Relaxed point defects in Ge23Hg3 (Pm-3n)

Each is one defect in a periodic cell, named by the atoms that it adds and removes. Nearby atoms may have rearranged, and its site needn't be the most stable one. Unless it was free, the lattice is the bulk crystal's, which may come from another functional.

One interstitial H atom (Ge46HHg6, charge +1), loosely relaxed in r2SCAN+rVV10:
53
Lattice="10.5813 0 0 0 10.5813 0 0 0 10.5813" pbc="T T T"
Ge 7.382 1.248 0.01
Ge 5.396 2.685 0.014
Ge 5.302 7.891 0.006
Ge 3.257 9.238 0.009
Hg 7.949 5.257 0.083
H 2.83 1.437 1.193
Ge 10.563 7.336 1.246
Ge 10.547 3.29 1.262
Ge 8.608 8.632 1.94
Ge 8.635 1.941 1.982
Ge 1.924 8.651 1.962
Ge 5.264 4.027 2.075
Ge 5.268 6.505 2.054
Ge 1.773 2.022 2.283
Hg 5.39 0.047 2.67
Ge 10.567 5.307 2.675
Ge 9.297 10.551 3.282
Ge 7.228 3.336 3.371
Ge 3.336 7.242 3.361
Ge 7.211 7.228 3.351
Ge 1.181 10.51 3.364
Ge 3.376 3.379 3.473
Ge 2.026 5.316 4.102
Ge 8.533 5.296 4.058
Ge 7.923 0.007 5.312
Ge 6.55 2.043 5.332
Hg 10.529 2.667 5.252
Ge 4.049 8.531 5.305
Ge 6.523 8.547 5.295
Ge 4.078 2.011 5.362
Hg 0.049 7.922 5.379
Ge 2.657 10.552 5.352
Ge 8.57 5.305 6.533
Ge 2.055 5.282 6.573
Ge 7.25 7.245 7.23
Ge 9.359 0.009 7.334
Ge 3.376 3.352 7.276
Ge 7.27 3.363 7.253
Ge 3.361 7.23 7.258
Ge 1.246 0.001 7.359
Hg 5.213 10.51 7.933
Ge 0.025 5.301 7.96
Ge 5.322 6.535 8.543
Ge 5.333 4.074 8.555
Ge 1.934 8.612 8.641
Ge 8.638 8.655 8.641
Ge 1.953 1.941 8.651
Ge 8.675 1.949 8.651
Ge 0.03 3.255 9.378
Ge 10.563 7.327 9.355
Ge 3.522 1.088 10.299
Hg 2.653 5.325 10.54
Ge 7.313 9.353 10.575

One interstitial H atom (Ge46HHg6, charge -1), loosely relaxed in r2SCAN+rVV10:
53
Lattice="10.5813 0 0 0 10.5813 0 0 0 10.5813" pbc="T T T"
Ge 3.252 1.231 0.019
Ge 7.323 1.253 0.004
Ge 5.301 2.641 0.016
Ge 3.234 9.334 0.025
Ge 7.306 9.354 -0.001
Hg 7.924 5.249 0.063
Ge 10.551 7.304 1.247
Ge 0.004 3.243 1.262
Ge 8.609 8.626 1.935
Ge 1.934 1.918 1.957
Ge 8.628 1.941 1.958
Ge 5.248 6.51 2.037
Ge 1.915 8.606 1.958
Ge 5.272 4.029 2.056
Hg 5.497 0.338 2.476
Ge 10.541 5.257 2.677
Ge 9.32 10.56 3.249
Ge 3.283 7.14 3.348
Ge 7.198 7.222 3.344
Ge 1.217 10.557 3.275
Ge 3.342 3.305 3.373
Ge 7.22 3.323 3.366
H 4.532 9.587 3.684
Ge 1.991 5.211 4.098
Ge 8.51 5.286 4.055
Ge 4.091 8.643 5.083
Ge 4.032 1.998 5.328
Ge 6.522 2.007 5.314
Hg 10.555 2.606 5.32
Hg 0.02 7.917 5.329
Ge 6.549 8.486 5.324
Ge 2.568 10.567 5.345
Ge 7.924 10.551 5.285
Ge 8.553 5.285 6.532
Ge 2.064 5.307 6.576
Ge 7.245 3.336 7.239
Ge 3.366 7.304 7.171
Ge 3.365 3.344 7.26
Ge 7.249 7.209 7.265
Ge 9.321 10.577 7.337
Ge 1.201 0.03 7.36
Ge 0.014 5.309 7.948
Hg 5.211 10.475 7.96
Ge 5.253 6.538 8.536
Ge 8.653 1.941 8.64
Ge 5.307 4.056 8.551
Ge 1.958 8.637 8.637
Ge 1.941 1.954 8.664
Ge 8.627 8.636 8.652
Ge 0 7.334 9.346
Ge 0.002 3.266 9.359
Hg 2.643 5.298 10.527
Ge 5.262 7.936 10.574

One interstitial H atom (Ge46HHg6, atomic moments summing to 0.6 μB), loosely relaxed in r2SCAN+rVV10:
53
Lattice="10.5813 0 0 0 10.5813 0 0 0 10.5813" pbc="T T T"
Ge 3.246 1.224 0.021
Ge 7.32 1.248 0.006
Ge 5.288 2.645 0.022
Ge 3.229 9.323 0.018
Hg 7.923 5.232 0.054
Ge 10.547 7.305 1.237
Ge 0.002 3.233 1.263
Ge 8.608 8.627 1.936
Ge 1.933 1.909 1.967
Ge 8.625 1.936 1.962
Ge 5.253 6.506 2.035
Ge 1.908 8.606 1.95
Ge 5.269 4.028 2.061
Hg 5.451 0.291 2.463
Ge 10.544 5.261 2.656
Ge 3.295 7.167 3.341
Ge 7.199 7.221 3.341
Ge 1.216 10.548 3.276
Ge 9.321 10.557 3.255
Ge 3.336 3.312 3.376
Ge 7.221 3.326 3.365
H 4.615 9.65 3.692
Ge 8.514 5.289 4.049
Ge 1.997 5.235 4.081
Ge 4.075 8.596 5.169
Ge 4.041 2.012 5.326
Ge 6.524 2.019 5.318
Hg 10.535 2.614 5.284
Hg 0.031 7.926 5.342
Ge 6.551 8.497 5.319
Ge 2.595 10.573 5.34
Ge 7.922 10.565 5.284
Ge 8.555 5.282 6.526
Ge 2.043 5.284 6.554
Ge 7.239 3.345 7.246
Ge 3.346 7.26 7.206
Ge 9.326 0.007 7.334
Ge 3.355 3.341 7.257
Ge 7.251 7.212 7.258
Ge 1.213 0.016 7.359
Ge 0.012 5.302 7.949
Hg 5.237 10.501 7.961
Ge 5.281 6.538 8.536
Ge 8.647 1.948 8.648
Ge 5.297 4.059 8.552
Ge 1.943 8.634 8.634
Ge 8.63 8.645 8.645
Ge 1.939 1.946 8.664
Ge 10.571 7.331 9.341
Ge 0.004 3.261 9.367
Hg 2.642 5.325 10.529
Ge 5.261 7.929 10.575
Ge 7.306 9.348 10.577
